Relaxed structures from a DFT study of the bcc Mo(110) / 3.5 O atoms per nm² / bcc W(110) junction

They can include metastable forms and reference structures, such as a clean host or a free molecule. Learned potentials proposed many of the starting structures, and made any amorphous part.

The stack (Mo40O2W40), relaxed in r2SCAN under constraints:
82
Lattice="7.7401 0 0 2.58 7.2975 0 0 0 34" pbc="T T F"
Mo 3.87 0 6.5
Mo 1.29 0.912 6.5
Mo 6.45 1.824 6.5
Mo 3.87 2.737 6.5
Mo 1.29 3.649 6.5
Mo 6.45 4.561 6.5
Mo 3.87 5.473 6.5
Mo 9.03 6.385 6.5
Mo 0 0 8.722
Mo 5.16 0.912 8.722
Mo 2.58 1.824 8.722
Mo 7.74 2.737 8.722
Mo 5.16 3.649 8.722
Mo 2.58 4.561 8.722
Mo 7.74 5.473 8.722
Mo 5.16 6.385 8.722
Mo 1.271 0.946 10.934
Mo 1.286 3.634 10.944
Mo 3.875 5.464 10.943
Mo 9.003 6.41 10.93
Mo 6.467 7.293 10.948
Mo 6.473 1.794 10.953
Mo 3.879 2.723 10.961
Mo 6.46 4.547 10.958
Mo 5.268 3.5 13.13
Mo 2.43 4.665 13.053
Mo 5.111 6.556 13.052
Mo 2.628 1.77 13.225
Mo 7.778 5.408 13.228
Mo 2.599 7.272 13.242
Mo 5.195 0.834 13.253
Mo 7.797 2.676 13.257
O 3.603 3.765 14.366
O 5.559 5.156 14.375
Mo 1.377 0.806 15.553
Mo 6.55 1.671 15.561
Mo 1.36 3.529 15.586
Mo 3.898 5.417 15.649
Mo 9.099 6.264 15.551
Mo 6.53 7.182 15.589
Mo 4.037 2.415 15.743
Mo 6.695 4.293 15.743
W 2.687 4.398 17.843
W 5.269 6.223 17.841
W 2.684 7.143 17.842
W 5.29 0.711 17.868
W 2.684 1.65 17.861
W 7.878 2.543 17.871
W 5.28 3.473 17.862
W 7.864 5.311 17.864
W 1.408 0.729 20.105
W 6.57 1.648 20.105
W 3.988 2.559 20.103
W 1.409 3.472 20.105
W 6.572 4.387 20.104
W 3.989 5.297 20.097
W 9.157 6.208 20.105
W 6.57 7.123 20.104
W 5.281 0.733 22.345
W 2.702 1.646 22.347
W 7.862 2.558 22.345
W 5.281 3.471 22.347
W 2.704 4.381 22.347
W 7.862 5.295 22.347
W 5.282 6.204 22.348
W 2.702 7.118 22.344
W 1.413 0.732 24.596
W 6.573 1.644 24.596
W 3.993 2.556 24.596
W 1.413 3.468 24.596
W 6.573 4.381 24.596
W 3.993 5.293 24.596
W 9.153 6.205 24.596
W 6.573 7.117 24.596
W 5.283 0.732 26.842
W 2.703 1.644 26.842
W 7.863 2.556 26.842
W 5.283 3.468 26.842
W 2.703 4.381 26.842
W 7.863 5.293 26.842
W 5.283 6.205 26.842
W 2.703 7.117 26.842

The stack (Mo39O2W40), relaxed in r2SCAN under constraints:
81
Lattice="7.7401 0 0 2.58 7.2975 0 0 0 34" pbc="T T F"
Mo 3.87 0 6.5
Mo 1.29 0.912 6.5
Mo 6.45 1.824 6.5
Mo 3.87 2.737 6.5
Mo 1.29 3.649 6.5
Mo 6.45 4.561 6.5
Mo 3.87 5.473 6.5
Mo 9.03 6.385 6.5
Mo 0 0 8.722
Mo 5.16 0.912 8.722
Mo 2.58 1.824 8.722
Mo 7.74 2.737 8.722
Mo 5.16 3.649 8.722
Mo 2.58 4.561 8.722
Mo 7.74 5.473 8.722
Mo 5.16 6.385 8.722
Mo 3.871 0.008 10.941
Mo 6.45 1.816 10.941
Mo 3.856 2.727 10.945
Mo 1.298 3.647 10.941
Mo 6.45 4.561 10.921
Mo 3.863 5.475 10.941
Mo 9.045 6.395 10.945
Mo 1.29 0.912 10.968
Mo 7.715 2.773 13.119
Mo 5.186 6.349 13.119
Mo 0.044 0.031 13.208
Mo 5.161 0.912 13.16
Mo 2.537 1.794 13.208
Mo 5.159 3.648 13.15
Mo 2.581 4.561 13.16
Mo 7.742 5.474 13.15
Mo 3.801 0.007 15.372
O 0.24 0.169 15.381
O 2.342 1.656 15.381
Mo 6.521 1.817 15.372
Mo 4.008 2.836 15.361
Mo 1.271 3.578 15.371
Mo 6.451 4.561 15.371
Mo 3.89 5.544 15.371
Mo 8.894 6.286 15.361
W 0.037 0.025 17.528
W 2.545 1.8 17.528
W 5.161 0.912 17.577
W 7.724 2.761 17.621
W 5.16 3.648 17.594
W 2.581 4.561 17.577
W 7.743 5.475 17.594
W 5.179 6.361 17.621
W 3.873 0.007 19.825
W 1.291 0.913 19.809
W 6.45 1.819 19.825
W 3.862 2.731 19.819
W 1.298 3.649 19.825
W 6.452 4.561 19.842
W 3.865 5.474 19.825
W 9.041 6.392 19.819
W 0.002 0.001 22.064
W 5.162 0.913 22.066
W 2.581 1.825 22.064
W 7.744 2.734 22.068
W 5.162 3.65 22.063
W 2.581 4.562 22.066
W 7.741 5.473 22.063
W 5.159 6.39 22.068
W 3.871 0.001 24.315
W 1.291 0.913 24.315
W 6.451 1.826 24.315
W 3.871 2.738 24.315
W 1.291 3.65 24.315
W 6.451 4.562 24.315
W 3.871 5.474 24.315
W 9.031 6.387 24.315
W 0.001 0.001 26.561
W 5.161 0.913 26.561
W 2.581 1.826 26.561
W 7.741 2.738 26.561
W 5.161 3.65 26.561
W 2.581 4.562 26.561
W 7.741 5.474 26.561
W 5.161 6.387 26.561

The stack (Mo40O2W40), relaxed in r2SCAN under constraints:
82
Lattice="7.7401 0 0 2.58 7.2975 0 0 0 34" pbc="T T F"
Mo 3.87 0 6.5
Mo 1.29 0.912 6.5
Mo 6.45 1.824 6.5
Mo 3.87 2.737 6.5
Mo 1.29 3.649 6.5
Mo 6.45 4.561 6.5
Mo 3.87 5.473 6.5
Mo 9.03 6.385 6.5
Mo 0 0 8.722
Mo 5.16 0.912 8.722
Mo 2.58 1.824 8.722
Mo 7.74 2.737 8.722
Mo 5.16 3.649 8.722
Mo 2.58 4.561 8.722
Mo 7.74 5.473 8.722
Mo 5.16 6.385 8.722
Mo 1.286 0.932 10.928
Mo 6.464 4.539 10.923
Mo 3.896 5.438 10.899
Mo 9.021 6.395 10.944
Mo 3.87 0.027 10.952
Mo 6.437 1.845 10.959
Mo 3.853 2.755 10.991
Mo 9.008 3.657 10.986
Mo 5.239 6.314 13.015
Mo 2.605 7.168 12.961
Mo 5.14 1.006 13.235
Mo 2.559 1.904 13.228
Mo 2.524 4.598 13.219
Mo 7.699 5.541 13.216
Mo 7.677 2.859 13.257
Mo 5.086 3.736 13.255
O 1.807 0.182 14.404
O 7.045 1.077 14.386
Mo 3.73 5.704 15.548
Mo 3.678 0.257 15.571
Mo 3.7 3.018 15.592
Mo 8.874 3.953 15.587
Mo 6.316 4.818 15.55
Mo 8.856 6.657 15.574
Mo 1.046 1.368 15.813
Mo 6.169 2.234 15.77
W 2.395 4.894 17.824
W 7.551 5.801 17.819
W 4.966 6.708 17.842
W 7.535 0.327 17.875
W 4.952 1.232 17.86
W 2.383 2.161 17.869
W 7.519 3.104 17.904
W 4.948 4.004 17.875
W 3.662 0.334 20.104
W 1.084 1.252 20.113
W 6.24 2.166 20.115
W 3.668 3.08 20.11
W 8.83 3.994 20.11
W 6.241 4.909 20.107
W 3.661 5.816 20.103
W 8.822 6.719 20.103
W 4.952 3.993 22.35
W 4.952 6.729 22.35
W 7.531 0.343 22.353
W 4.952 1.254 22.354
W 2.372 2.166 22.353
W 7.533 3.081 22.351
W 2.374 4.905 22.352
W 7.533 5.817 22.352
W 3.662 0.343 24.602
W 1.082 1.255 24.602
W 6.243 2.167 24.602
W 3.662 3.079 24.602
W 8.823 3.992 24.602
W 6.243 4.904 24.602
W 3.662 5.816 24.602
W 8.823 6.728 24.602
W 7.533 0.343 26.848
W 4.952 1.255 26.848
W 2.372 2.167 26.848
W 7.533 3.079 26.848
W 4.952 3.992 26.848
W 2.372 4.904 26.848
W 7.533 5.816 26.848
W 4.952 6.728 26.848

The stack (Mo39O2W40), relaxed in r2SCAN under constraints:
81
Lattice="7.7401 0 0 2.58 7.2975 0 0 0 34" pbc="T T F"
Mo 3.87 0 6.5
Mo 1.29 0.912 6.5
Mo 6.45 1.824 6.5
Mo 3.87 2.737 6.5
Mo 1.29 3.649 6.5
Mo 6.45 4.561 6.5
Mo 3.87 5.473 6.5
Mo 9.03 6.385 6.5
Mo 0 0 8.722
Mo 5.16 0.912 8.722
Mo 2.58 1.824 8.722
Mo 7.74 2.737 8.722
Mo 5.16 3.649 8.722
Mo 2.58 4.561 8.722
Mo 7.74 5.473 8.722
Mo 5.16 6.385 8.722
Mo 3.876 0.001 10.948
Mo 1.292 0.906 10.944
Mo 6.453 1.814 10.939
Mo 1.3 3.642 10.942
Mo 6.435 4.579 10.914
Mo 3.869 5.469 10.948
Mo 3.868 2.722 10.962
Mo 9.043 6.38 10.962
Mo 7.689 2.809 13.041
Mo 5.197 6.332 13.14
Mo 5.16 0.887 13.192
Mo 2.579 1.762 13.236
Mo 5.168 3.62 13.172
Mo 2.604 4.555 13.193
Mo 7.765 5.457 13.172
Mo 2.636 7.279 13.234
O 0.791 1.618 14.458
Mo 6.557 1.733 15.413
Mo 3.964 2.72 15.396
Mo 1.339 3.515 15.411
Mo 6.486 4.509 15.399
Mo 3.896 5.471 15.383
Mo 9.013 6.291 15.396
Mo 6.443 7.271 15.383
O 1.849 0.12 16.332
W 5.228 0.825 17.61
W 2.613 1.732 17.574
W 5.219 3.55 17.629
W 2.638 4.466 17.609
W 7.813 5.384 17.629
W 2.655 7.235 17.574
W 7.784 2.674 17.657
W 5.279 6.216 17.747
W 1.361 0.81 19.867
W 6.521 1.715 19.872
W 3.932 2.628 19.864
W 1.368 3.544 19.872
W 6.535 4.441 19.9
W 3.94 5.364 19.881
W 9.111 6.29 19.864
W 6.529 7.195 19.882
W 5.238 0.805 22.119
W 2.656 1.715 22.117
W 7.819 2.624 22.122
W 5.236 3.538 22.118
W 2.654 4.452 22.119
W 7.819 5.364 22.119
W 5.237 6.276 22.121
W 2.657 7.19 22.117
W 1.368 0.802 24.368
W 6.528 1.714 24.368
W 3.948 2.626 24.368
W 1.368 3.539 24.368
W 6.528 4.451 24.368
W 3.948 5.363 24.368
W 9.108 6.275 24.368
W 6.528 7.187 24.368
W 5.238 0.802 26.614
W 2.658 1.714 26.614
W 7.818 2.626 26.614
W 5.238 3.539 26.614
W 2.658 4.451 26.614
W 7.818 5.363 26.614
W 5.238 6.275 26.614
W 2.658 7.187 26.614

The stack (Mo40O2W40), relaxed in r2SCAN under constraints:
82
Lattice="7.7401 0 0 2.58 7.2975 0 0 0 34" pbc="T T F"
Mo 3.87 0 6.5
Mo 1.29 0.912 6.5
Mo 6.45 1.824 6.5
Mo 3.87 2.737 6.5
Mo 1.29 3.649 6.5
Mo 6.45 4.561 6.5
Mo 3.87 5.473 6.5
Mo 9.03 6.385 6.5
Mo 0 0 8.722
Mo 5.16 0.912 8.722
Mo 2.58 1.824 8.722
Mo 7.74 2.737 8.722
Mo 5.16 3.649 8.722
Mo 2.58 4.561 8.722
Mo 7.74 5.473 8.722
Mo 5.16 6.385 8.722
Mo 3.865 0.01 10.942
Mo 6.454 1.84 10.943
Mo 6.468 4.528 10.933
Mo 3.852 5.478 10.946
Mo 9.057 6.362 10.929
Mo 1.28 0.927 10.957
Mo 3.86 2.751 10.96
Mo 9.006 3.681 10.951
Mo 5.307 0.812 13.051
Mo 2.47 1.977 13.127
Mo 5.206 6.218 13.05
Mo 7.699 0.068 13.227
Mo 5.11 3.708 13.222
Mo 7.718 5.502 13.24
Mo 7.68 2.8 13.255
Mo 2.542 4.642 13.251
O 2.175 0.323 14.369
O 4.132 1.709 14.365
Mo 8.956 6.51 15.548
Mo 3.835 0.059 15.646
Mo 6.374 1.949 15.582
Mo 8.925 3.806 15.558
Mo 6.358 4.672 15.55
Mo 3.784 5.592 15.586
Mo 1.039 1.183 15.741
Mo 3.698 3.061 15.74
W 5.046 1.08 17.839
W 7.63 5.632 17.839
W 5.044 6.552 17.837
W 7.609 0.167 17.86
W 2.454 2.005 17.859
W 7.596 2.934 17.866
W 5.05 3.828 17.857
W 2.444 4.767 17.864
W 3.745 0.18 20.094
W 1.162 1.09 20.101
W 6.326 2.005 20.101
W 3.747 2.919 20.101
W 8.905 3.829 20.102
W 6.326 4.748 20.102
W 3.744 5.652 20.1
W 8.897 6.566 20.102
W 7.614 0.181 22.345
W 5.032 1.095 22.345
W 2.455 2.005 22.345
W 7.613 2.918 22.343
W 5.034 3.83 22.345
W 2.454 4.743 22.343
W 7.613 5.655 22.342
W 5.033 6.569 22.346
W 3.743 0.183 24.594
W 1.163 1.095 24.594
W 6.323 2.007 24.594
W 3.743 2.919 24.594
W 8.903 3.832 24.594
W 6.323 4.744 24.594
W 3.743 5.656 24.594
W 8.903 6.568 24.594
W 7.613 0.183 26.84
W 5.033 1.095 26.84
W 2.453 2.007 26.84
W 7.613 2.919 26.84
W 5.033 3.832 26.84
W 2.453 4.744 26.84
W 7.613 5.656 26.84
W 5.033 6.568 26.84

The stack (Mo40O2W40), relaxed in r2SCAN under constraints:
82
Lattice="7.7401 0 0 2.58 7.2975 0 0 0 34" pbc="T T F"
Mo 3.87 0 6.5
Mo 1.29 0.912 6.5
Mo 6.45 1.824 6.5
Mo 3.87 2.737 6.5
Mo 1.29 3.649 6.5
Mo 6.45 4.561 6.5
Mo 3.87 5.473 6.5
Mo 9.03 6.385 6.5
Mo 0 0 8.722
Mo 5.16 0.912 8.722
Mo 2.58 1.824 8.722
Mo 7.74 2.737 8.722
Mo 5.16 3.649 8.722
Mo 2.58 4.561 8.722
Mo 7.74 5.473 8.722
Mo 5.16 6.385 8.722
Mo 1.285 0.928 10.947
Mo 6.471 1.796 10.899
Mo 3.857 2.746 10.95
Mo 6.446 4.576 10.947
Mo 3.891 5.445 10.899
Mo 9.017 6.395 10.95
Mo 3.856 0.019 10.988
Mo 9.016 3.668 10.988
Mo 5.226 3.556 13.002
Mo 2.646 7.205 13.002
Mo 5.079 0.966 13.241
Mo 2.545 1.874 13.215
Mo 7.713 2.828 13.237
Mo 2.499 4.614 13.241
Mo 7.705 5.523 13.215
Mo 5.133 6.477 13.237
O 6.976 1.079 14.371
O 4.395 4.727 14.372
Mo 3.677 0.272 15.587
Mo 1.136 1.175 15.563
Mo 3.682 2.975 15.565
Mo 8.837 3.921 15.587
Mo 6.296 4.823 15.563
Mo 8.842 6.624 15.565
Mo 6.165 2.227 15.773
Mo 3.585 5.876 15.773
W 2.368 2.128 17.817
W 7.528 5.777 17.817
W 7.504 0.336 17.888
W 4.939 1.218 17.855
W 7.528 3.048 17.854
W 4.924 3.985 17.888
W 2.359 4.866 17.855
W 4.948 6.696 17.854
W 3.65 0.313 20.099
W 1.071 1.229 20.1
W 6.223 2.147 20.106
W 3.647 3.051 20.1
W 8.81 3.962 20.099
W 6.231 4.878 20.1
W 3.643 5.796 20.106
W 8.807 6.7 20.1
W 7.516 0.32 22.342
W 4.936 1.229 22.345
W 2.357 2.143 22.346
W 7.518 3.055 22.345
W 4.936 3.968 22.342
W 2.356 4.878 22.345
W 7.517 5.791 22.346
W 4.938 6.703 22.345
W 3.646 0.319 24.595
W 1.066 1.231 24.595
W 6.226 2.143 24.595
W 3.646 3.055 24.595
W 8.806 3.967 24.595
W 6.226 4.879 24.595
W 3.646 5.792 24.595
W 8.806 6.704 24.595
W 7.516 0.319 26.841
W 4.936 1.231 26.841
W 2.356 2.143 26.841
W 7.516 3.055 26.841
W 4.936 3.967 26.841
W 2.356 4.879 26.841
W 7.516 5.792 26.841
W 4.936 6.704 26.841

The stack (Mo39O2W40), relaxed in r2SCAN under constraints:
81
Lattice="7.7401 0 0 2.58 7.2975 0 0 0 34" pbc="T T F"
Mo 3.87 0 6.5
Mo 1.29 0.912 6.5
Mo 6.45 1.824 6.5
Mo 3.87 2.737 6.5
Mo 1.29 3.649 6.5
Mo 6.45 4.561 6.5
Mo 3.87 5.473 6.5
Mo 9.03 6.385 6.5
Mo 0 0 8.722
Mo 5.16 0.912 8.722
Mo 2.58 1.824 8.722
Mo 7.74 2.737 8.722
Mo 5.16 3.649 8.722
Mo 2.58 4.561 8.722
Mo 7.74 5.473 8.722
Mo 5.16 6.385 8.722
Mo 1.295 0.913 10.947
Mo 6.45 1.824 10.864
Mo 3.864 2.737 10.948
Mo 6.454 4.565 10.943
Mo 9.027 6.381 10.944
Mo 1.307 3.661 10.984
Mo 3.87 5.473 10.96
Mo 6.433 7.285 10.984
Mo 7.641 0.141 13.037
Mo 5.26 3.507 13.037
Mo 5.139 0.894 13.187
Mo 2.58 1.823 13.211
Mo 7.762 2.755 13.187
Mo 7.739 5.473 13.209
Mo 2.613 4.588 13.278
Mo 5.132 6.361 13.272
O 4.524 4.539 14.553
O 3.208 6.403 14.554
Mo 6.449 1.823 15.45
Mo 3.9 0.021 15.478
Mo 1.293 0.857 15.462
Mo 3.864 2.787 15.462
Mo 8.997 3.625 15.478
Mo 6.4 4.582 15.464
Mo 9.075 6.362 15.465
W 5.163 0.914 17.673
W 2.578 1.823 17.674
W 7.734 2.732 17.673
W 5.148 3.662 17.711
W 2.578 4.558 17.685
W 7.738 5.472 17.671
W 5.159 6.385 17.685
W 2.589 7.281 17.711
W 1.286 0.917 19.93
W 6.449 1.823 19.926
W 3.871 2.729 19.93
W 1.293 3.651 19.917
W 6.454 4.556 19.929
W 3.869 5.472 19.929
W 9.023 6.388 19.93
W 6.444 7.293 19.917
W 5.16 0.911 22.171
W 2.579 1.823 22.166
W 7.738 2.735 22.171
W 5.158 3.649 22.17
W 2.58 4.56 22.166
W 7.739 5.472 22.167
W 5.158 6.383 22.166
W 2.579 7.295 22.17
W 1.289 0.911 24.417
W 6.449 1.824 24.417
W 3.869 2.736 24.417
W 9.029 3.648 24.417
W 6.449 4.56 24.417
W 3.869 5.472 24.417
W 9.029 6.384 24.417
W 6.449 7.297 24.417
W 5.159 0.911 26.663
W 2.579 1.824 26.663
W 7.739 2.736 26.663
W 5.159 3.648 26.663
W 2.579 4.56 26.663
W 7.739 5.472 26.663
W 5.159 6.384 26.663
W 10.319 7.297 26.663

The stack (Mo39O2W40), relaxed in r2SCAN under constraints:
81
Lattice="7.7401 0 0 2.58 7.2975 0 0 0 34" pbc="T T F"
Mo 3.87 0 6.5
Mo 1.29 0.912 6.5
Mo 6.45 1.824 6.5
Mo 3.87 2.737 6.5
Mo 1.29 3.649 6.5
Mo 6.45 4.561 6.5
Mo 3.87 5.473 6.5
Mo 9.03 6.385 6.5
Mo 0 0 8.722
Mo 5.16 0.912 8.722
Mo 2.58 1.824 8.722
Mo 7.74 2.737 8.722
Mo 5.16 3.649 8.722
Mo 2.58 4.561 8.722
Mo 7.74 5.473 8.722
Mo 5.16 6.385 8.722
Mo 6.457 1.813 10.932
Mo 1.306 3.647 10.94
Mo 6.436 4.596 10.902
Mo 3.878 5.464 10.95
Mo 3.877 0 10.953
Mo 1.308 0.906 10.965
Mo 3.861 2.715 10.967
Mo 9.049 6.383 10.962
Mo 7.657 2.834 13.006
Mo 5.155 0.882 13.185
Mo 2.566 1.746 13.249
Mo 5.187 3.622 13.159
Mo 2.596 4.531 13.187
Mo 7.78 5.462 13.176
Mo 5.185 6.309 13.189
Mo 2.623 7.254 13.232
O 0.614 1.583 14.38
Mo 6.56 1.721 15.433
Mo 4.128 2.806 15.423
Mo 1.334 3.511 15.431
Mo 6.57 4.532 15.415
Mo 3.939 5.424 15.41
Mo 9.087 6.275 15.44
Mo 6.469 7.239 15.44
O 2.58 1.561 15.561
W 5.231 0.822 17.65
W 2.62 1.708 17.616
W 2.634 4.467 17.634
W 7.804 5.385 17.648
W 7.788 2.638 17.684
W 5.232 3.564 17.663
W 5.2 6.275 17.665
W 2.642 7.204 17.656
W 1.353 0.819 19.898
W 6.509 1.734 19.908
W 3.925 2.642 19.891
W 1.358 3.556 19.892
W 6.517 4.473 19.903
W 3.935 5.375 19.905
W 9.097 6.297 19.887
W 6.513 7.209 19.894
W 5.22 0.818 22.137
W 2.639 1.73 22.137
W 7.803 2.642 22.142
W 5.222 3.554 22.141
W 2.641 4.467 22.137
W 7.8 5.378 22.138
W 5.22 6.293 22.14
W 2.64 7.203 22.137
W 1.353 0.82 24.388
W 6.514 1.732 24.388
W 3.934 2.644 24.388
W 1.353 3.557 24.388
W 6.514 4.469 24.388
W 3.934 5.381 24.388
W 9.094 6.293 24.388
W 6.514 7.205 24.388
W 5.224 0.82 26.634
W 2.644 1.732 26.634
W 7.804 2.644 26.634
W 5.224 3.557 26.634
W 2.644 4.469 26.634
W 7.804 5.381 26.634
W 5.224 6.293 26.634
W 2.644 7.205 26.634

The stack (Mo40O2W40), relaxed in r2SCAN under constraints:
82
Lattice="7.7401 0 0 2.58 7.2975 0 0 0 34" pbc="T T F"
Mo 3.87 0 6.5
Mo 1.29 0.912 6.5
Mo 6.45 1.824 6.5
Mo 3.87 2.737 6.5
Mo 1.29 3.649 6.5
Mo 6.45 4.561 6.5
Mo 3.87 5.473 6.5
Mo 9.03 6.385 6.5
Mo 0 0 8.722
Mo 5.16 0.912 8.722
Mo 2.58 1.824 8.722
Mo 7.74 2.737 8.722
Mo 5.16 3.649 8.722
Mo 2.58 4.561 8.722
Mo 7.74 5.473 8.722
Mo 5.16 6.385 8.722
Mo 6.468 1.791 10.933
Mo 3.852 2.741 10.946
Mo 1.317 3.626 10.929
Mo 6.445 4.57 10.942
Mo 9.034 6.401 10.943
Mo 3.86 0.014 10.96
Mo 1.266 0.944 10.951
Mo 3.86 5.488 10.957
Mo 5.206 3.482 13.05
Mo 7.887 5.374 13.051
Mo 5.05 6.539 13.127
Mo 5.11 0.972 13.222
Mo 7.718 2.766 13.24
Mo 2.538 4.63 13.226
Mo 7.68 0.064 13.255
Mo 2.541 1.906 13.251
O 4.755 4.885 14.369
O 6.712 6.272 14.364
Mo 6.357 1.937 15.55
Mo 8.955 3.775 15.548
Mo 1.184 1.071 15.557
Mo 3.783 2.857 15.586
Mo 6.415 4.621 15.645
Mo 8.954 6.511 15.582
Mo 3.697 0.326 15.74
Mo 3.619 5.746 15.741
W 7.63 2.897 17.838
W 5.044 3.817 17.836
W 7.626 5.642 17.839
W 7.596 0.199 17.866
W 5.049 1.093 17.857
W 2.444 2.031 17.864
W 2.449 4.729 17.86
W 5.034 6.567 17.858
W 3.747 0.184 20.1
W 1.165 1.094 20.102
W 6.326 2.013 20.102
W 3.744 2.917 20.1
W 8.897 3.831 20.101
W 6.325 4.743 20.093
W 3.742 5.653 20.101
W 8.906 6.567 20.101
W 7.614 0.182 22.343
W 5.034 1.095 22.345
W 2.454 2.008 22.343
W 7.613 2.92 22.341
W 5.033 3.834 22.345
W 2.454 4.743 22.345
W 7.612 5.657 22.345
W 5.035 6.567 22.345
W 3.743 0.184 24.594
W 1.163 1.096 24.594
W 6.323 2.009 24.594
W 3.743 2.921 24.594
W 8.903 3.833 24.594
W 6.323 4.745 24.594
W 3.743 5.657 24.594
W 8.903 6.57 24.594
W 7.613 0.184 26.84
W 5.033 1.096 26.84
W 2.453 2.009 26.84
W 7.613 2.921 26.84
W 5.033 3.833 26.84
W 2.453 4.745 26.84
W 7.613 5.657 26.84
W 5.033 6.57 26.84

The stack (Mo40O2W40), relaxed in r2SCAN under constraints:
82
Lattice="7.7401 0 0 2.58 7.2975 0 0 0 34" pbc="T T F"
Mo 3.87 0 6.5
Mo 1.29 0.912 6.5
Mo 6.45 1.824 6.5
Mo 3.87 2.737 6.5
Mo 1.29 3.649 6.5
Mo 6.45 4.561 6.5
Mo 3.87 5.473 6.5
Mo 9.03 6.385 6.5
Mo 0 0 8.722
Mo 5.16 0.912 8.722
Mo 2.58 1.824 8.722
Mo 7.74 2.737 8.722
Mo 5.16 3.649 8.722
Mo 2.58 4.561 8.722
Mo 7.74 5.473 8.722
Mo 5.16 6.385 8.722
Mo 6.485 1.779 10.9
Mo 3.859 2.744 10.935
Mo 6.448 4.57 10.932
Mo 3.864 5.484 10.946
Mo 3.858 0.008 10.969
Mo 1.28 0.921 10.955
Mo 9.027 3.665 10.966
Mo 9.026 6.396 10.954
Mo 5.252 3.517 12.95
Mo 7.72 0.031 13.197
Mo 5.122 0.931 13.193
Mo 2.536 1.846 13.202
Mo 7.732 2.78 13.198
Mo 2.521 4.614 13.223
Mo 7.737 5.521 13.202
Mo 5.126 6.457 13.217
O 4.455 4.649 14.343
Mo 6.467 1.803 15.368
Mo 3.794 0.165 15.527
Mo 1.192 1.024 15.52
Mo 3.606 2.798 15.464
Mo 8.904 3.778 15.527
Mo 6.48 4.835 15.461
Mo 8.96 6.514 15.517
Mo 3.656 5.785 15.731
O 5.409 3.302 16.105
W 5.052 1.037 17.829
W 2.469 1.993 17.793
W 7.661 2.884 17.829
W 2.453 4.732 17.822
W 7.624 5.638 17.794
W 5.046 6.563 17.823
W 7.602 0.2 17.853
W 5.007 3.871 17.949
W 3.755 0.176 20.071
W 1.17 1.083 20.081
W 6.328 2.001 20.08
W 3.742 2.909 20.095
W 8.906 3.817 20.071
W 6.336 4.742 20.095
W 3.74 5.66 20.1
W 8.913 6.559 20.08
W 7.616 0.18 22.325
W 5.038 1.088 22.325
W 2.457 1.996 22.329
W 7.619 2.912 22.325
W 5.039 3.825 22.331
W 2.459 4.735 22.327
W 7.624 5.649 22.328
W 5.04 6.56 22.327
W 3.749 0.176 24.578
W 1.169 1.088 24.578
W 6.329 2 24.578
W 3.749 2.912 24.578
W 8.909 3.824 24.578
W 6.329 4.737 24.578
W 3.749 5.649 24.578
W 8.909 6.561 24.578
W 7.619 0.176 26.824
W 5.039 1.088 26.824
W 2.459 2 26.824
W 7.619 2.912 26.824
W 5.039 3.824 26.824
W 2.459 4.737 26.824
W 7.619 5.649 26.824
W 5.039 6.561 26.824

The stack (Mo40O2W39), relaxed in r2SCAN under constraints:
81
Lattice="7.7401 0 0 2.58 7.2975 0 0 0 34" pbc="T T F"
Mo 3.87 0 6.5
Mo 1.29 0.912 6.5
Mo 6.45 1.824 6.5
Mo 3.87 2.737 6.5
Mo 1.29 3.649 6.5
Mo 6.45 4.561 6.5
Mo 3.87 5.473 6.5
Mo 9.03 6.385 6.5
Mo 0 0 8.722
Mo 5.16 0.912 8.722
Mo 2.58 1.824 8.722
Mo 7.74 2.737 8.722
Mo 5.16 3.649 8.722
Mo 2.58 4.561 8.722
Mo 7.74 5.473 8.722
Mo 5.16 6.385 8.722
Mo 3.866 0.005 10.942
Mo 1.29 0.912 10.945
Mo 6.45 1.824 10.948
Mo 3.87 2.737 10.945
Mo 1.294 3.643 10.942
Mo 6.452 4.563 10.947
Mo 3.87 5.473 10.948
Mo 9.028 6.383 10.947
Mo 7.741 5.473 13.148
Mo 0.015 0.011 13.176
Mo 5.163 0.917 13.165
Mo 2.58 1.824 13.193
Mo 7.738 2.731 13.165
Mo 5.146 3.638 13.176
Mo 2.586 4.562 13.166
Mo 5.155 6.384 13.166
Mo 9.01 3.679 15.347
Mo 6.471 7.267 15.347
Mo 1.329 0.939 15.421
Mo 6.451 1.824 15.398
Mo 3.832 2.71 15.421
Mo 6.451 4.561 15.375
Mo 3.871 5.473 15.397
Mo 9.03 6.386 15.375
W 5.091 0.92 17.607
O 1.536 1.088 17.614
O 3.626 2.561 17.614
W 7.811 2.729 17.607
W 5.296 3.747 17.602
W 2.562 4.491 17.607
W 7.741 5.473 17.607
W 5.18 6.455 17.607
W 10.186 7.199 17.603
W 1.327 0.937 19.803
W 6.451 1.825 19.83
W 3.836 2.712 19.803
W 3.871 5.473 19.83
W 9.014 3.674 19.879
W 6.451 4.56 19.851
W 9.032 6.386 19.851
W 6.469 7.272 19.879
W 0.012 0.008 22.068
W 5.164 0.917 22.08
W 2.581 1.825 22.057
W 7.738 2.733 22.08
W 5.151 3.642 22.069
W 2.587 4.563 22.08
W 7.741 5.474 22.093
W 5.156 6.384 22.08
W 3.871 0.001 24.325
W 1.291 0.913 24.325
W 6.451 1.826 24.325
W 3.871 2.738 24.325
W 1.291 3.65 24.325
W 6.451 4.562 24.325
W 3.871 5.474 24.325
W 9.031 6.387 24.325
W 0.001 0.001 26.571
W 5.161 0.913 26.571
W 2.581 1.826 26.571
W 7.741 2.738 26.571
W 5.161 3.65 26.571
W 2.581 4.562 26.571
W 7.741 5.474 26.571
W 5.161 6.387 26.571
